Relaxed structures: P63/mmc NiSb(10-10) on Pnma TiSi(210)

5 cells of NiSb(10-10) on 2 of TiSi(210), with [0001] along [001]; the film is strained by −0.5% and −2.2% in the plane and +1.4% along its normal. The learned potential PET-MAD placed the film on the substrate, for up to three pairs of terminations. DFT then relaxed up to 6 Å on each side of the interface, with the rest of the substrate held and the rest of the film rigid, and the same atoms of each slab alone.

The interface (40 Ni, 40 Sb, 40 Si and 40 Ti atoms), relaxed in r2SCAN+rVV10:
160
Lattice="4.9881 0 0 0 19.4799 0 0 0 38.4" pbc="T T F"
Si 0.737 1.668 6.894
Si 1.755 6.538 6.893
Si 0.737 11.408 6.894
Si 1.755 16.278 6.893
Ti 1.88 4.033 7.333
Ti 0.613 8.901 7.331
Ti 1.88 13.773 7.333
Ti 0.613 18.641 7.331
Si 4.323 3.433 7.607
Si 3.159 8.303 7.605
Si 4.323 13.173 7.607
Si 3.159 18.043 7.605
Ti 3.141 1.139 7.75
Ti 4.34 6.01 7.753
Ti 3.141 10.879 7.75
Ti 4.34 15.75 7.753
Si 0.66 4.338 9.477
Si 1.832 9.208 9.475
Si 0.66 14.078 9.477
Si 1.832 18.948 9.475
Ti 0.654 1.777 9.562
Ti 1.839 6.647 9.562
Ti 0.654 11.517 9.562
Ti 1.839 16.387 9.562
Ti 3.108 3.752 10.073
Ti 4.372 8.623 10.073
Ti 3.108 13.492 10.073
Ti 4.372 18.363 10.073
Si 3.243 1.203 10.253
Si 4.238 6.073 10.253
Si 3.243 10.943 10.253
Si 4.238 15.813 10.253
Si 1.772 2.121 11.868
Si 0.722 6.991 11.868
Si 1.772 11.861 11.868
Si 0.722 16.731 11.868
Ti 0.639 4.425 12.014
Ti 1.855 9.295 12.014
Ti 0.639 14.165 12.014
Ti 1.855 19.035 12.014
Ti 4.349 1.549 12.506
Ti 3.133 6.419 12.506
Ti 4.349 11.289 12.506
Ti 3.133 16.159 12.506
Si 3.223 13.592 12.636
Si 3.216 3.857 12.666
Si 4.259 8.725 12.656
Si 4.269 18.463 12.663
Si 1.789 14.564 14.232
Si 1.752 4.815 14.296
Si 0.725 9.685 14.263
Si 0.737 19.425 14.284
Ti 1.871 2.256 14.435
Ti 0.611 7.119 14.442
Ti 1.86 11.986 14.424
Ti 0.67 16.875 14.451
Ti 4.373 13.981 14.915
Si 4.27 1.669 15.045
Ti 4.326 4.261 14.998
Ti 3.131 9.131 14.971
Ti 3.141 18.855 14.986
Si 3.192 6.55 15.062
Si 4.269 11.416 15.067
Si 3.248 16.281 15.061
Si 0.672 2.672 16.661
Si 1.788 7.562 16.683
Si 0.694 12.369 16.717
Ti 1.881 14.642 16.694
Ti 0.705 0.104 16.817
Ti 0.567 9.786 16.768
Si 1.889 17.203 16.779
Ti 1.834 4.968 16.858
Ti 3.143 2.032 17.278
Ti 4.332 6.881 17.282
Ti 3.123 11.74 17.34
Ti 4.408 16.566 17.348
Si 4.191 14.005 17.619
Si 4.239 4.364 17.737
Si 3.305 18.982 17.668
Si 3.251 9.159 17.823
Sb 1.218 2.65 19.238
Sb 1.352 6.646 19.184
Sb 1.167 10.728 19.225
Sb 1.212 14.528 19.308
Sb 0.826 18.176 19.25
Ni 2.456 0.498 19.541
Ni 2.774 4.605 19.497
Ni 4.787 8.643 19.584
Ni 0.124 4.717 20.162
Ni 2.407 8.657 20.199
Ni 4.786 12.611 20.243
Ni 4.832 0.826 20.264
Ni 2.349 12.51 20.378
Ni 4.806 16.328 20.412
Ni 2.351 16.479 20.427
Sb 3.659 2.817 21.331
Sb 3.751 6.672 21.282
Sb 3.668 10.538 21.344
Sb 3.561 18.425 21.402
Sb 3.57 14.46 21.468
Sb 1.158 8.62 22.436
Sb 1.111 0.84 22.468
Sb 1.139 4.731 22.495
Sb 1.095 12.524 22.545
Sb 1.073 16.419 22.605
Ni 2.378 2.764 23.573
Ni 2.419 6.664 23.586
Ni 4.909 6.705 23.635
Ni 4.879 10.533 23.621
Ni 4.872 2.805 23.683
Ni 2.376 10.585 23.667
Ni 4.849 14.447 23.707
Ni 2.343 14.48 23.699
Ni 2.354 18.384 23.661
Ni 4.855 18.399 23.682
Sb 3.616 0.838 24.812
Sb 3.616 4.734 24.812
Sb 3.616 8.63 24.812
Sb 3.616 12.526 24.812
Sb 3.616 16.422 24.812
Sb 1.122 2.785 25.934
Sb 1.122 6.681 25.934
Sb 1.122 10.577 25.934
Sb 1.122 14.473 25.934
Sb 1.122 18.369 25.934
Ni 2.363 0.837 27.078
Ni 4.869 0.837 27.079
Ni 2.363 4.732 27.078
Ni 4.869 4.733 27.079
Ni 2.363 8.629 27.078
Ni 4.869 8.629 27.079
Ni 2.363 12.524 27.078
Ni 4.869 12.525 27.079
Ni 2.363 16.42 27.078
Ni 4.869 16.421 27.079
Sb 3.617 2.785 28.184
Sb 3.617 6.681 28.184
Sb 3.617 10.577 28.184
Sb 3.617 14.473 28.184
Sb 3.617 18.369 28.184
Sb 1.123 0.836 29.435
Sb 1.123 4.732 29.435
Sb 1.123 8.628 29.435
Sb 1.123 12.524 29.435
Sb 1.123 16.42 29.435
Ni 2.392 2.784 30.4
Ni 4.84 2.785 30.398
Ni 2.392 6.68 30.4
Ni 4.84 6.681 30.398
Ni 2.392 10.576 30.4
Ni 4.84 10.577 30.398
Ni 2.392 14.472 30.4
Ni 4.84 14.473 30.398
Ni 2.392 18.368 30.4
Ni 4.84 18.369 30.398
Sb 3.618 0.836 31.581
Sb 3.618 4.732 31.581
Sb 3.618 8.628 31.581
Sb 3.618 12.524 31.581
Sb 3.618 16.42 31.581

The strained slab of P63/mmc NiSb(10-10) alone (40 Ni and 40 Sb atoms), relaxed in r2SCAN+rVV10:
80
Lattice="4.9881 0 0 0 19.4799 0 0 0 25.6" pbc="T T F"
Sb 1.137 2.775 6.59
Sb 1.136 6.671 6.59
Sb 1.136 10.567 6.59
Sb 1.136 14.463 6.59
Sb 1.137 18.359 6.59
Ni 2.355 0.827 7.764
Ni 4.905 0.827 7.764
Ni 2.355 4.724 7.764
Ni 4.905 4.723 7.764
Ni 2.355 8.62 7.764
Ni 4.905 8.619 7.764
Ni 2.355 12.515 7.764
Ni 4.905 12.515 7.764
Ni 2.355 16.411 7.764
Ni 4.905 16.412 7.764
Sb 3.63 2.775 8.728
Sb 3.63 6.671 8.728
Sb 3.63 10.568 8.728
Sb 3.63 14.463 8.728
Sb 3.63 18.359 8.728
Sb 1.136 0.828 9.981
Sb 1.136 4.724 9.981
Sb 1.136 8.62 9.981
Sb 1.136 12.516 9.981
Sb 1.136 16.412 9.981
Ni 2.384 2.776 11.093
Ni 4.875 2.776 11.092
Ni 2.384 6.672 11.094
Ni 4.875 6.672 11.092
Ni 2.384 10.568 11.093
Ni 4.875 10.568 11.092
Ni 2.384 14.463 11.093
Ni 4.875 14.464 11.092
Ni 2.384 18.359 11.093
Ni 4.875 18.36 11.092
Sb 3.629 0.828 12.239
Sb 3.629 4.724 12.239
Sb 3.629 8.62 12.239
Sb 3.629 12.516 12.239
Sb 3.629 16.412 12.239
Sb 1.135 2.775 13.361
Sb 1.135 6.671 13.361
Sb 1.135 10.567 13.361
Sb 1.135 14.463 13.361
Sb 1.135 18.359 13.361
Ni 2.376 0.827 14.505
Ni 4.882 0.828 14.505
Ni 2.376 4.723 14.505
Ni 4.882 4.724 14.505
Ni 2.376 8.619 14.505
Ni 4.882 8.62 14.505
Ni 2.376 12.515 14.505
Ni 4.882 12.515 14.505
Ni 2.376 16.411 14.505
Ni 4.882 16.412 14.505
Sb 3.63 2.775 15.61
Sb 3.63 6.671 15.61
Sb 3.63 10.567 15.61
Sb 3.63 14.463 15.61
Sb 3.63 18.359 15.61
Sb 1.136 0.826 16.862
Sb 1.136 4.722 16.862
Sb 1.136 8.618 16.862
Sb 1.136 12.514 16.862
Sb 1.136 16.41 16.862
Ni 2.405 2.774 17.826
Ni 4.853 2.775 17.824
Ni 2.405 6.67 17.826
Ni 4.853 6.671 17.824
Ni 2.405 10.566 17.826
Ni 4.853 10.567 17.824
Ni 2.405 14.462 17.826
Ni 4.853 14.463 17.824
Ni 2.405 18.358 17.826
Ni 4.853 18.359 17.824
Sb 3.631 0.826 19.008
Sb 3.631 4.722 19.008
Sb 3.631 8.618 19.008
Sb 3.631 12.514 19.008
Sb 3.631 16.41 19.008
